Relaxed surfaces of Hf6PoN2 (C2221)

Miller indices refer to the conventional cell with roughly a = 5.5 Å, b = 22.8 Å, c = 5.2 Å. A slab's termination, or an adsorbate's site, needn't be the most stable one. Unless it was free, the lattice is the bulk crystal's, which may come from another functional.

A (010) slab (12 Hf, 4 N and 2 Po atoms), relaxed in r2SCAN:
18
Lattice="5.1964 0 0 0 5.5531 0 0 0 26.2719" pbc="T T F"
Po 2.563 1.203 7.624
Hf 5.182 1.779 9.189
Hf 2.635 3.926 9.162
N 3.904 2.794 10.561
Hf 2.595 0.946 10.83
Hf 0.021 4.599 10.792
N 3.892 0.006 12.319
Hf 5.174 1.86 12.348
Hf 2.615 3.692 12.345
Hf 2.576 0.916 13.924
Hf 0.017 4.638 13.927
N 1.293 2.77 13.953
Hf 5.193 1.83 15.442
Hf 2.619 3.73 15.48
N 1.306 5.536 15.71
Hf 2.584 0.998 17.083
Hf 0.037 4.404 17.109
Po 5.161 1.573 18.648

A (001) slab (48 Hf, 16 N and 8 Po atoms), relaxed in r2SCAN:
72
Lattice="5.5531 0 0 0 22.5437 0 0 0 25.3929" pbc="T T F"
N 2.649 3.176 7.815
N 5.414 4.991 7.855
Po 4.41 22.339 8.346
Po 1.705 11.249 8.394
Hf 4.53 3.367 8.636
Hf 1.751 4.886 8.608
Hf 1.706 1.727 8.712
Hf 4.638 6.623 8.768
Hf 1.749 20.691 8.808
Hf 1.868 8.035 8.891
Hf 4.488 9.671 8.91
Hf 4.773 15.956 8.947
Hf 1.831 17.717 8.913
Hf 4.663 19.063 8.851
Hf 4.594 12.943 9.048
Hf 1.986 14.571 8.986
N 2.77 6.52 10.086
N 2.843 19.393 10.149
N 0.034 8.298 10.172
N 0.027 17.663 10.207
Hf 3.831 1.668 11.181
Hf 3.979 20.885 11.248
Hf 0.915 3.297 11.296
Hf 3.66 4.875 11.327
Hf 0.896 6.466 11.334
Po 1.226 22.489 11.295
Hf 3.759 8 11.431
Hf 1.17 9.7 11.394
Hf 1.087 12.985 11.352
Hf 3.705 17.652 11.422
Hf 1.004 19.207 11.439
Po 3.962 11.254 11.53
Hf 0.939 16.085 11.531
Hf 3.754 14.532 11.56
N 2.739 3.039 12.559
N 5.528 4.801 12.585
N 0.038 14.311 12.834
N 2.802 16.072 12.808
Hf 4.575 3.26 13.833
Hf 1.837 4.813 13.862
Po 4.367 22.525 13.862
Hf 1.69 1.713 14.041
Hf 4.625 6.38 13.971
Hf 1.772 7.935 13.954
Hf 4.571 19.272 13.962
Hf 1.606 20.972 13.999
Hf 4.35 9.613 14.145
Po 1.551 11.218 14.098
Hf 1.861 14.569 14.097
Hf 4.67 16.147 14.066
Hf 1.881 17.738 14.059
Hf 4.498 12.94 14.211
N 2.75 6.391 15.186
N 5.487 8.121 15.244
N 2.742 19.57 15.221
N 0.007 17.791 15.307
Hf 3.736 1.671 16.345
Hf 0.791 3.299 16.407
Hf 3.557 4.684 16.446
Hf 0.946 6.446 16.48
Hf 3.667 7.792 16.542
Hf 0.908 19.307 16.502
Hf 3.842 20.943 16.483
Hf 1.027 9.419 16.585
Hf 3.692 17.895 16.625
Hf 1.071 12.999 16.681
Hf 3.8 14.638 16.757
Hf 1.026 16.157 16.785
Po 3.92 11.067 17.047
Po 1.071 22.521 16.998
N 2.916 16.263 17.538
N 0.127 14.448 17.578

A (201) slab (60 Hf, 20 N and 10 Po atoms), relaxed in r2SCAN with the first 34 atoms held:
90
Lattice="11.7834 0 0 5.8917 11.2719 0 0 0 27.2444" pbc="T T F"
Hf 5.355 6.43 11.346
Hf 5.355 3.325 11.397
Hf 11.205 4.842 11.369
Hf 11.247 7.946 11.396
Hf 11.329 1.681 11.535
Hf 5.424 9.591 11.542
Po 5.482 0 11.635
N 7.363 6.449 12.398
N 13.255 8.201 12.398
Po 9.243 0 13.161
Hf 3.397 1.681 13.261
Hf 9.302 9.591 13.254
Hf 9.371 3.325 13.399
Hf 3.521 4.842 13.427
Hf 9.37 6.43 13.449
Hf 15.262 7.946 13.399
N 5.071 3.071 13.622
N 10.963 4.823 13.622
Hf 12.555 3.325 13.846
Hf 6.621 4.842 13.818
Hf 12.556 6.43 13.795
Hf 6.664 7.946 13.845
Hf 6.746 1.681 13.984
Hf 12.624 9.591 13.99
Po 0.899 0 14.084
N 14.563 6.449 14.847
N 8.671 8.201 14.847
Po 4.66 0 15.61
Hf 10.597 1.681 15.71
Hf 16.502 9.591 15.703
Hf 4.788 3.325 15.848
Hf 10.679 7.946 15.848
Hf 10.721 4.842 15.875
Hf 4.787 6.43 15.898
N 10.751 8.091 7.908
Po 6.465 0.352 7.987
Hf 6.907 9.421 8.448
Hf 12.657 7.725 8.475
Hf 0.967 1.59 8.588
Hf 6.71 3.329 8.614
N 8.295 4.817 8.593
Hf 6.74 6.419 8.65
N 2.468 3.086 8.722
Hf 12.623 4.65 8.692
Hf 9.918 6.403 8.892
Hf 9.863 3.336 8.971
Hf 3.953 4.781 9.001
Hf 15.914 7.999 8.992
Hf 10.041 9.568 8.998
Po 16.007 11.256 9.001
Hf 4.068 1.713 9.194
N 11.911 6.403 9.929
N 6.07 8.178 9.998
Hf 7.959 1.664 10.727
Hf 13.883 9.537 10.688
Po 7.986 11.207 10.807
Hf 8.126 7.934 10.932
Hf 2.145 3.293 11.04
Hf 8.09 4.845 11.011
Hf 13.951 6.396 11.005
N 9.643 3.08 11.134
N 3.758 4.824 11.18
N 12.275 3.079 16.102
N 6.37 4.825 16.097
Hf 7.994 3.293 16.232
Hf 13.836 4.858 16.244
Hf 7.96 6.424 16.284
Hf 13.839 7.962 16.274
Po 13.949 11.227 16.431
Hf 2.168 1.663 16.52
Hf 8.053 9.575 16.532
N 10.001 6.43 17.296
N 15.885 8.164 17.304
Hf 6.058 1.658 18.09
Hf 11.906 9.592 18.062
Hf 12.039 3.341 18.265
Hf 6.213 4.72 18.311
Hf 12.011 6.406 18.262
Hf 6.047 7.946 18.316
Po 5.897 11.226 18.26
N 7.712 3.063 18.551
Hf 3.384 3.3 18.603
Hf 9.331 4.735 18.556
Hf 9.196 1.621 18.667
N 13.619 4.818 18.69
Hf 15.109 6.491 18.708
Hf 9.371 7.925 18.678
Hf 14.966 9.479 18.789
Po 3.661 0.079 19.202
N 5.281 6.318 19.229

A (111) slab (36 Hf, 12 N and 6 Po atoms), relaxed in r2SCAN with the first 22 atoms held:
54
Lattice="7.6052 0 0 -2.0273 11.4304 0 0 0 26.4552" pbc="T T F"
Hf 5.39 6.999 11.102
Po 1.141 10.348 11.242
Po 5.193 10.309 11.472
Hf 2.971 2.227 11.612
Hf 2.955 5.297 12.08
Hf -0.187 2.127 12.206
N 1.392 3.654 12.157
N 5.194 5.258 12.427
Hf -0.172 5.181 12.768
Hf 3.083 8.387 12.765
Hf -0.3 8.325 13.132
Hf 5.121 0.273 13.312
Hf 1.718 0.208 13.701
N 3.419 1.611 13.737
Hf 4.95 3.41 13.722
Hf 4.999 6.469 14.249
Hf 1.888 3.305 14.341
N -0.384 6.671 14.589
Hf 1.839 6.369 14.844
Po 5.196 9.718 14.983
Po 1.642 9.679 15.214
Hf 7.025 1.598 15.353
Po 4.736 11.026 7.486
Hf 6.375 2.836 8.049
N 4.889 4.324 8.322
Hf -0.986 5.857 8.479
Hf 3.348 2.781 8.637
N 1.063 5.832 8.892
Hf 3.29 5.808 9.01
Hf -1.038 9.034 9.156
Hf 3.518 8.794 9.352
Hf 1.116 0.872 9.616
Hf 5.245 0.849 9.913
N 6.939 2.239 10.031
Hf 0.893 3.942 9.966
Hf 0.963 7.141 10.508
Hf 5.438 3.953 10.658
N 3.171 7.239 10.822
Hf -0.585 4.657 15.826
N 5.448 3.011 15.867
Hf 3.866 1.454 15.962
N 1.677 4.637 16.174
Hf 3.916 4.526 16.44
Hf -0.458 7.73 16.517
Hf 3.634 7.812 16.836
Hf -0.646 11.129 17.073
Hf 1.44 2.753 17.347
Hf 3.902 11.072 17.497
N -0.11 1.156 17.563
Hf 5.93 2.675 17.926
Hf 1.535 5.746 17.966
N 3.619 6.15 18.043
Hf 5.672 5.882 18.404
Po 5.768 9.032 18.964

A (001) slab (24 Hf, 8 N and 4 Po atoms), relaxed in r2SCAN with the first 16 atoms held:
36
Lattice="5.5531 0 0 2.7765 11.2719 0 0 0 25.3929" pbc="T T F"
Po 1.217 0 11.397
Hf 3.884 1.681 11.39
Hf 0.947 3.325 11.398
Hf 3.68 4.842 11.421
Hf 6.456 6.43 11.373
Hf 3.724 7.946 11.397
Hf 6.661 9.591 11.405
N 2.777 3.071 12.696
N 5.553 4.823 12.696
Po 4.336 0 13.996
Hf 1.669 1.681 14.003
Hf 4.606 3.325 13.995
Hf 1.873 4.842 13.971
Hf 4.65 6.43 14.02
Hf 7.382 7.946 13.996
Hf 4.445 9.591 13.988
N 2.774 3.119 7.954
Po 7.249 11.001 8.308
Hf 1.93 4.811 8.787
Hf 4.501 9.505 8.8
Hf 1.819 1.679 8.865
Hf 4.584 3.307 8.9
Hf 4.594 6.546 8.866
Hf 7.397 7.931 8.854
N 2.763 6.452 10.132
N 5.573 8.191 10.157
N 5.543 8.209 15.239
N 2.768 6.438 15.263
Hf 3.845 1.658 16.452
Hf 3.696 7.933 16.503
Hf 6.601 9.566 16.541
Hf 0.959 3.249 16.615
Hf 3.805 4.836 16.607
Hf 6.469 6.494 16.618
Po 3.904 11.238 16.977
N 5.65 4.809 17.474

A (221) slab (60 Hf, 20 N and 10 Po atoms), relaxed in r2SCAN with the first 33 atoms held:
90
Lattice="11.6088 0 0 1.3282 11.7083 0 0 0 26.9647" pbc="T T F"
Hf 7.278 7.532 11.358
Hf 6.028 10.398 11.423
Hf 8.25 1.562 11.566
Hf 6.825 4.378 11.794
Po 10.572 7.287 11.831
Hf 11.513 1.205 12.286
Hf 9.048 9.986 12.285
N 5.598 8.427 12.455
Po 9.989 3.891 12.733
N 6.635 2.379 12.827
Hf 2.127 6.799 12.77
N 2.317 11.105 12.934
Hf 12.312 9.603 12.992
Hf 2.925 0.737 13.119
Hf 1.674 3.646 13.207
N 3.355 5.058 13.306
Hf 5.131 6.459 13.479
Hf 3.821 9.374 13.501
Hf 5.95 0.437 13.751
Hf 4.699 3.302 13.817
Hf 8.25 6.175 13.959
Po 9.244 0.191 14.224
Hf 6.825 8.991 14.187
Hf 7.72 2.891 14.679
Hf 11.513 5.817 14.679
N 4.27 1.331 14.848
Po 9.989 8.504 15.126
N 6.635 6.992 15.22
Hf 2.127 11.412 15.163
N 0.989 4.009 15.327
Hf 10.984 2.507 15.385
Hf 2.925 5.35 15.512
Hf 1.674 8.259 15.6
Hf 1.168 3.602 7.749
Po 11.467 6.485 7.781
N 2.295 1.926 8.149
N 6.696 10.849 8.135
Hf 3.562 9.375 8.204
Hf 0.765 0.327 8.34
N 4.8 7.569 8.343
N 7.774 4.761 8.385
Hf 3.081 6.241 8.424
Hf 4.051 3.372 8.498
Hf 3.752 0.29 8.715
Hf 6.572 8.896 8.675
Hf 7.1 2.944 8.923
Hf 6.044 5.808 9.035
Hf 9.476 8.478 9.225
Po 10.546 2.584 9.442
Hf 8.165 11.393 9.399
Hf 9.064 5.366 9.743
Hf 1.315 8.32 9.843
N 5.582 3.87 10.053
Po 11.283 10.88 10.146
N 7.929 9.504 10.435
Hf 2.093 2.196 10.461
Hf 0.827 4.979 10.467
N 2.399 6.528 10.516
Hf 4.281 7.851 10.754
Hf 3.015 10.77 10.832
N 3.394 0.453 10.912
Hf 5.124 1.854 11.072
Hf 3.849 4.801 11.139
N 3.365 9.671 15.699
Hf 2.514 2.272 15.855
Hf 5.146 11.065 15.873
Hf 5.936 5.03 16.129
Hf 4.683 7.908 16.198
Hf 8.314 10.795 16.398
Hf 5.499 1.923 16.548
Po 9.298 4.888 16.797
Hf 7.651 7.508 17.095
N 4.249 5.9 17.21
Hf 11.566 10.375 17.153
Hf 0.85 4.253 17.53
N 6.606 11.623 17.545
Po 8.811 1.349 17.72
Hf 11.086 7.324 17.738
N 1.118 8.613 17.815
Hf 2.897 9.947 17.828
Hf 0.386 1.135 17.861
N 1.996 2.554 18.213
Hf 3.824 3.927 18.173
Hf 2.493 6.821 18.157
Hf 3.342 0.815 18.516
Hf 6.883 3.677 18.529
Hf 6.002 9.671 18.471
Hf 5.448 6.434 18.883
Po 9.114 9.344 19.113
Hf 6.157 0.691 19.249

A (001) slab (24 Hf, 8 N and 4 Po atoms), relaxed in r2SCAN with the first 18 atoms held:
36
Lattice="5.5531 0 0 2.7765 11.2719 0 0 0 24.1179" pbc="T T F"
Po 4.336 0 10.122
Hf 1.669 1.681 10.13
Hf 4.606 3.325 10.122
Hf 1.873 4.842 10.098
Hf 4.65 6.43 10.146
Hf 7.382 7.946 10.123
Hf 4.445 9.591 10.115
N 2.777 6.449 11.421
N 5.553 8.201 11.421
Po 1.217 0 12.721
Hf 3.884 1.681 12.713
Hf 0.947 3.325 12.721
Hf 3.68 4.842 12.745
Hf 6.456 6.43 12.696
Hf 3.724 7.946 12.72
Hf 6.661 9.591 12.728
N 2.777 3.071 14.02
N 5.553 4.823 14.02
Po 1.132 0.102 7.084
Hf 3.84 1.709 7.575
Hf 0.944 3.344 7.572
Hf 3.751 4.728 7.588
Hf 6.416 6.466 7.551
Hf 3.686 7.997 7.667
Hf 6.509 9.534 7.652
N 2.755 3.074 8.871
N 5.569 4.825 8.859
Hf 4.641 3.331 15.238
Hf 1.731 1.736 15.31
Hf 1.851 4.76 15.339
Hf 4.516 9.603 15.275
Hf 4.543 6.468 15.444
Hf 7.316 7.99 15.361
Po 4.457 0.14 15.708
N 2.657 6.403 16.201
N 5.452 8.173 16.212

A (121) slab (72 Hf, 24 N and 12 Po atoms), relaxed in r2SCAN with the first 47 atoms held:
108
Lattice="7.6052 0 0 -0.5041 23.7866 0 0 0 27.8333" pbc="T T F"
Hf 6.473 14.464 11.567
Hf 7.418 0.937 11.667
Hf 1.224 19.411 11.759
N 1.392 2.452 11.859
Hf 2.955 4.087 12.041
Po 1.141 9.207 12.008
Po 5.193 9.133 12.229
Hf 3.412 14.264 12.163
N 5.194 3.994 12.378
Hf 4.616 22.719 12.468
Hf 6.522 17.402 12.57
Hf 7.433 3.864 12.703
Hf 1.213 22.593 12.841
Hf 0.943 12.418 12.894
N 1.14 17.548 12.937
N 3.419 0.187 13.098
Hf 3.363 17.21 13.141
Hf 3.083 7.031 13.204
Hf 4.95 1.965 13.365
Hf 5.391 12.225 13.465
Hf 7.306 6.912 13.557
N 6.97 13.741 13.657
Hf 0.928 15.375 13.839
Po 6.719 20.495 13.806
Hf 1.888 1.765 13.96
Po 3.166 20.421 14.027
N 3.167 15.282 14.176
Hf 3.093 10.22 14.266
Hf 4.999 4.904 14.368
Hf 5.406 15.153 14.501
Hf 7.295 10.095 14.639
N 7.222 5.049 14.735
Hf 6.521 23.706 14.692
Hf 1.839 4.711 14.939
N 1.392 11.475 14.896
Hf 1.056 18.319 15.002
Hf 2.922 13.253 15.163
Hf 3.363 23.514 15.263
Hf 5.278 18.2 15.355
N 5.446 1.242 15.455
Hf 7.01 2.877 15.637
Po 5.196 7.997 15.604
Po 1.642 7.922 15.825
Hf -0.139 13.053 15.758
N 1.644 2.783 15.974
Hf 1.066 21.508 16.064
Hf 2.971 16.192 16.166
Hf 6.424 2.322 7.689
N 4.894 3.751 8.188
Hf 3.355 2.197 8.263
Po 4.749 10.485 8.398
Hf 6.614 5.236 8.58
Hf 1.038 0.201 8.912
N 1.067 5.147 8.963
Hf 3.293 5.112 9.085
Hf 5.293 0.106 9.195
Hf 4.364 13.611 9.456
N 6.965 1.462 9.582
Hf 6.556 8.253 9.741
Hf 0.908 3.133 9.782
Hf 3.524 7.987 9.907
N 2.864 15.047 9.963
Hf 1.31 13.489 10.056
Po 2.731 21.73 10.053
Hf 4.6 16.525 10.319
Hf 5.441 2.999 10.425
Po 6.666 21.672 10.376
Hf 6.678 11.446 10.703
N 6.644 16.436 10.731
Hf 0.973 6.177 10.78
Hf 1.263 16.452 10.914
Hf 3.21 11.345 10.979
Hf 2.962 1.086 11.08
N 3.185 6.206 11.112
Hf 5.415 5.932 11.344
N 4.918 12.705 11.324
Hf 4.59 19.56 11.479
Hf 3.903 2.639 16.239
Hf 5.019 11.183 16.418
Hf 5.319 21.387 16.429
N 5.173 16.324 16.531
Hf -0.205 16.025 16.701
Hf 1.423 0.72 16.814
Hf 7.146 5.79 16.81
N 7.012 22.819 16.754
Hf 3.619 5.813 17.133
Hf 1.845 10.968 17.056
N 3.429 12.503 17.19
Hf 5.962 0.537 17.394
Hf 4.989 14.122 17.409
Po 3.191 19.353 17.494
N 7.255 14.075 17.761
Po 7.136 19.155 17.763
Hf 1.519 3.595 17.923
Hf 6.971 9.051 17.874
Hf 1.88 13.924 17.988
N 3.604 3.98 18.073
Hf 3.905 8.935 18.28
Hf 5.656 3.672 18.393
N 5.466 10.411 18.56
Hf 7.006 12.019 18.618
Hf 5.072 17.011 18.571
Hf 1.656 17.069 18.843
Hf 3.905 11.857 19.162
Po 5.751 6.688 19.425
Hf 7.071 14.91 19.686
N 1.577 15.327 19.851
Hf 3.628 14.942 20.132

A (221) slab (60 Hf, 20 N and 10 Po atoms), relaxed in r2SCAN with the first 35 atoms held:
90
Lattice="11.6088 0 0 1.3282 11.7083 0 0 0 27.8546" pbc="T T F"
N 3.355 5.058 11.634
Hf 5.131 6.459 11.806
Hf 3.821 9.374 11.829
Hf 5.95 0.437 12.079
Hf 4.699 3.302 12.144
Hf 8.25 6.175 12.286
Hf 6.825 8.991 12.515
Po 9.244 0.191 12.552
Hf 7.72 2.891 13.006
Hf 11.513 5.817 13.007
N 4.27 1.331 13.175
N 6.635 6.992 13.547
Po 9.989 8.504 13.454
Hf 2.127 11.412 13.49
Hf 10.984 2.507 13.713
N 0.989 4.009 13.655
Hf 2.925 5.35 13.84
Hf 1.674 8.259 13.927
N 3.355 9.67 14.027
Hf 2.493 2.279 14.222
Hf 5.131 11.072 14.199
Hf 5.95 5.049 14.472
Hf 4.699 7.915 14.537
Hf 8.25 10.787 14.679
Hf 5.497 1.895 14.908
Po 9.244 4.803 14.945
Hf 7.72 7.503 15.399
Hf 11.513 10.43 15.4
N 4.27 5.943 15.569
Po 8.661 1.408 15.847
Hf 0.799 4.316 15.884
N 6.635 11.605 15.941
N 0.989 8.622 16.048
Hf 10.984 7.12 16.106
Hf 2.925 9.962 16.233
Hf 8.341 11.252 8.029
Po 9.945 6.704 8.083
Po 11.44 11.078 8.542
Hf 12.506 8.075 8.719
Hf 2.129 2.286 8.897
N 2.262 6.505 8.929
N 7.867 9.603 9.011
Hf 0.644 5.046 9.144
N 3.311 0.491 9.185
Hf 4.047 7.935 9.197
Hf 2.968 10.848 9.197
Hf 5.141 1.763 9.446
Hf 3.691 4.817 9.502
Hf 7.192 7.672 9.572
Hf 5.93 10.491 9.771
Hf 8.146 1.408 9.989
Hf 6.818 4.333 10.181
Hf 11.534 1.243 10.603
Hf 9.094 9.955 10.711
N 5.599 8.46 10.75
Po 9.979 3.922 10.951
N 6.563 2.41 11.161
Hf 2.116 6.836 11.237
Hf 12.341 9.579 11.341
N 2.346 11.12 11.26
Hf 2.912 0.769 11.505
Hf 1.67 3.656 11.569
Hf 0.319 1.141 16.282
N 2.015 2.571 16.431
Hf 3.833 3.972 16.551
Hf 2.501 6.881 16.585
Hf 3.33 0.818 16.946
Hf 5.983 9.681 16.854
Hf 6.95 3.695 17.13
Hf 5.498 6.504 17.297
Po 9.253 9.503 17.503
Hf 6.298 0.448 17.773
Hf 10.164 3.306 17.877
N 4.267 10.496 17.944
Hf 12.424 8.893 18.234
N 5.191 4.439 18.283
Hf 9.7 0.192 18.444
Po 8.765 6.031 18.401
N 11.308 1.479 18.478
Hf 1.467 2.816 18.578
Hf 11.938 5.777 18.563
Hf 3.691 8.544 18.853
Hf 2.465 11.402 18.876
N 1.953 7.136 18.982
Hf 4.517 2.568 19.29
Hf 3.352 5.426 19.326
Hf 5.512 11.042 19.526
Po 7.7 2.217 19.852
N 2.857 3.535 19.899
Hf 6.272 5.104 19.884

A (100) slab (48 Hf, 16 N and 8 Po atoms), relaxed in r2SCAN:
72
Lattice="5.1964 0 0 0 22.5437 0 0 0 26.1062" pbc="T T F"
N 3.765 17.715 7.889
N 1.582 14.294 7.994
Po 2.593 22.529 8.206
Hf 2.728 19.323 8.413
Hf 2.498 3.219 8.492
Hf 2.603 6.421 8.539
Po 5.166 10.961 8.539
Hf 2.611 16.09 8.459
Hf 2.555 12.881 8.927
Hf 2.568 9.487 8.994
Hf 5.064 1.641 9.254
Hf 0.099 17.874 9.286
Hf 0.099 20.959 9.265
Hf 5.108 4.699 9.424
Hf 5.136 7.852 9.376
Hf 0.075 14.659 9.389
N 1.269 3.027 10.24
N 1.358 16.169 10.244
N 3.903 19.512 10.2
N 3.834 6.312 10.313
Hf 2.636 1.581 11.18
Hf 2.519 4.701 11.194
Hf 2.613 17.814 11.213
Hf 2.522 20.927 11.182
Hf 2.514 7.794 11.303
Hf 2.707 14.671 11.336
Po 2.602 11.257 11.572
Hf 5.164 9.507 11.815
Hf 0.084 13.011 11.927
Po 5.183 22.539 11.906
Hf 0.01 3.166 12.134
Hf 0.041 16.247 12.102
Hf 5.176 19.358 12.101
Hf 5.129 6.296 12.156
N 3.895 8.124 13.037
N 3.881 17.849 13.028
N 1.283 4.695 13.078
N 1.297 14.42 13.069
Hf 2.531 16.248 13.95
Hf 2.578 3.186 14.006
Hf 2.639 6.297 14.004
Hf 2.608 19.378 13.972
Po 2.585 0.004 14.2
Hf 2.682 9.533 14.179
Hf 2.566 13.036 14.292
Po 0.004 11.287 14.534
Hf 0.109 7.873 14.77
Hf 5.112 14.75 14.803
Hf 5.12 1.616 14.924
Hf 0.014 4.729 14.893
Hf 5.117 17.843 14.912
Hf 0.038 20.963 14.926
N 1.236 16.231 15.794
N 1.305 3.032 15.906
N 3.957 6.374 15.862
N 3.867 19.517 15.866
Hf 2.673 7.885 16.717
Hf 2.538 14.691 16.73
Hf 2.51 17.845 16.682
Hf 2.697 1.585 16.841
Hf 2.697 4.669 16.82
Hf 2.466 20.902 16.853
Hf 5.166 13.057 17.113
Hf 5.153 9.663 17.179
Hf 0.013 6.454 17.647
Po 2.568 11.583 17.567
Hf 0.005 16.123 17.567
Hf 5.096 19.324 17.614
Hf 0.13 3.221 17.693
Po 5.191 0.015 17.9
N 4.18 8.25 18.112
N 1.167 4.828 18.217
